Relaxed structures: P4/nmm SnO(001) on Fm-3m LiF(100)

1 cell of SnO(001) on 2 of LiF(100), with [010] along [001]; the film is strained by +4.5% and +4.5% in the plane and −1.3% along its normal. The learned potential PET-MAD placed the film on the substrate, for up to three pairs of terminations. DFT then relaxed up to 6 Å on each side of the interface, with the rest of the substrate held and the rest of the film rigid, and the same atoms of each slab alone.

The interface (18 F, 18 Li, 10 O and 10 Sn atoms), relaxed in r2SCAN+rVV10:
56
Lattice="2.8046 2.8046 0 -2.8046 2.8046 0 0 0 53.76" pbc="T T F"
F -1.398 1.402 6.694
F -1.398 4.207 6.694
Li -2.803 2.803 6.776
Li 0.001 2.803 6.776
Li -1.398 1.404 8.71
F -2.802 2.804 8.72
F 0.003 2.804 8.72
Li -1.398 4.209 8.71
Li 0 0 10.71
F -1.402 1.402 10.71
F 1.402 1.402 10.71
Li 0 2.805 10.71
F 0 0 12.693
Li -1.402 1.402 12.693
Li 1.402 1.402 12.693
F 0 2.805 12.693
Li 0 0 14.676
F -1.402 1.402 14.676
F 1.402 1.402 14.676
Li 0 2.805 14.676
F 0 0 16.659
Li -1.402 1.402 16.659
Li 1.402 1.402 16.659
F 0 2.805 16.659
Li 0 0 18.644
F -1.402 1.402 18.647
F 1.403 1.402 18.647
Li 0 2.805 18.646
F 0 0 20.63
Li -1.402 1.402 20.64
Li 1.403 1.402 20.64
F 0 2.805 20.633
Li 0.001 0 22.571
F -1.402 1.403 22.64
Li 0.001 2.805 22.601
F -1.402 4.207 22.64
Sn 0 2.797 25.823
O -1.399 4.202 26.913
O 1.402 4.199 26.914
Sn 0.003 5.605 28.004
Sn 0.005 2.799 30.454
O -1.397 4.199 31.553
O 1.407 4.2 31.552
Sn 0.005 5.604 32.651
Sn 0.005 2.799 35.164
O -1.397 4.199 36.264
O 1.407 4.2 36.263
Sn 0.005 5.604 37.361
Sn 0.005 2.799 39.874
O -1.397 4.199 40.974
O 1.407 4.2 40.973
Sn 0.005 5.604 42.071
Sn 0.016 2.81 44.716
O -1.39 1.406 45.817
O -1.388 4.211 45.819
Sn -2.789 2.81 46.918

The strained slab of P4/nmm SnO(001) alone (10 O and 10 Sn atoms), relaxed in r2SCAN+rVV10:
20
Lattice="2.8046 2.8046 0 -2.8046 2.8046 0 0 0 34.56" pbc="T T F"
Sn 0.008 2.792 6.683
O -1.395 4.192 7.784
O 1.409 4.195 7.783
Sn 0.007 5.596 8.88
Sn 0.001 2.787 11.471
O -1.401 4.187 12.57
O 1.403 4.188 12.569
Sn 0.001 5.592 13.667
Sn 0.001 2.787 16.181
O -1.401 4.187 17.28
O 1.403 4.188 17.279
Sn 0.001 5.592 18.378
Sn 0.001 2.787 20.891
O -1.401 4.187 21.991
O 1.403 4.188 21.99
Sn 0.001 5.592 23.088
Sn 0.012 2.798 25.733
O -1.394 1.394 26.834
O -1.392 4.199 26.836
Sn -2.793 2.798 27.934
